Relaxed point defects in Cd2ZnSe2S (Cmc21)

Each is one defect in a periodic cell, named by the atoms that it adds and removes. Nearby atoms may have rearranged, and its site needn't be the most stable one. Unless it was free, the lattice is the bulk crystal's, which may come from another functional.

One interstitial Co atom (Cd24CoS12Se24Zn12, net moment 1.2 μB), relaxed in r2SCAN+rVV10 with the lattice free:
73
Lattice="-12.5386 0.0024 -0.0226 0.0243 -0.0267 13.4484 18.8423 10.7225 20.1852" pbc="T T T"
Se -1.963 1.278 4.075
Se 1.949 1.277 4.089
S -6.279 1.002 4.272
Zn -6.263 1.017 6.608
Cd -1.944 1.199 6.719
Cd 1.997 1.206 6.734
Se -8.216 2.235 7.43
Se -4.28 2.182 7.465
S 0.019 2.521 7.638
Zn 0.027 2.491 9.979
Cd -8.249 2.271 10.077
Cd -4.25 2.255 10.11
Se 1.964 1.237 10.808
Se -1.916 1.253 10.814
Se 4.326 4.82 10.793
Se 8.271 4.822 10.789
S -6.258 0.993 11.005
S 0.045 4.583 11.006
Zn -6.251 1.017 13.346
Zn 0.032 4.621 13.348
Cd 4.251 4.77 13.431
Cd 8.312 4.789 13.445
Cd 2.01 1.232 13.454
Cd -1.982 1.268 13.459
Se -8.205 2.251 14.165
Se -4.312 2.269 14.181
Se -1.927 5.845 14.169
Se 1.972 5.858 14.175
S 6.275 6.097 14.232
S 0.026 2.527 14.366
Zn 6.272 6.071 16.502
Zn 0.019 2.48 16.705
Cd -8.235 2.287 16.813
Cd -4.277 2.29 16.837
Cd -1.97 5.892 16.825
Cd 2.008 5.873 16.826
Se 4.359 4.851 17.51
Se 8.211 4.863 17.492
Se 10.613 8.428 17.542
Se 14.507 8.418 17.545
S 0.014 4.574 17.722
S 6.295 8.121 17.704
Co 6.635 5.904 19.012
Zn 0.056 4.583 20.059
Zn 6.281 8.264 20.091
Cd 4.295 4.733 20.193
Cd 10.57 8.378 20.184
Cd 14.558 8.371 20.189
Cd -4.133 4.701 20.363
Se -1.853 5.849 20.915
Se 1.997 5.827 20.869
Se 8.258 9.443 20.883
Se 4.32 9.474 20.86
S 12.567 9.67 21.097
S 6.162 6.184 21.173
Zn 12.579 9.629 23.436
Cd 2.044 5.862 23.514
Zn 6.324 6.035 23.525
Cd 4.311 9.457 23.504
Cd 8.311 9.459 23.528
Cd -1.907 5.868 23.561
Se 10.621 8.411 24.268
Se 14.536 8.402 24.259
S 6.308 8.174 24.427
Zn 6.311 8.208 26.757
Cd 10.593 8.357 26.914
Cd 14.583 8.366 26.906
Se 4.364 9.395 27.623
Se 8.267 9.393 27.619
S 12.585 9.648 27.819
Zn 12.59 9.627 30.159
Cd 4.316 9.43 30.275
Cd 8.311 9.412 30.267
